Relaxed structures from a DFT study of the gas-phase protolysis SiH2Cl2 + H2O2 → SiH2ClOOH + HCl

They can include metastable forms and fragments. Learned potentials proposed many of the starting structures.

A free molecule (1 Cl, 3 H, 2 O and 1 Si atoms, singlet), relaxed in ωB97X-D3(BJ):
7
pbc="F F F"
O 0.247 0.849 1.463
H 0.981 0.376 1.887
O -0.536 -0.252 0.962
Si -0.354 -0.197 -0.694
H -0.644 1.147 -1.223
H -1.264 -1.25 -1.184
Cl 1.569 -0.673 -1.212
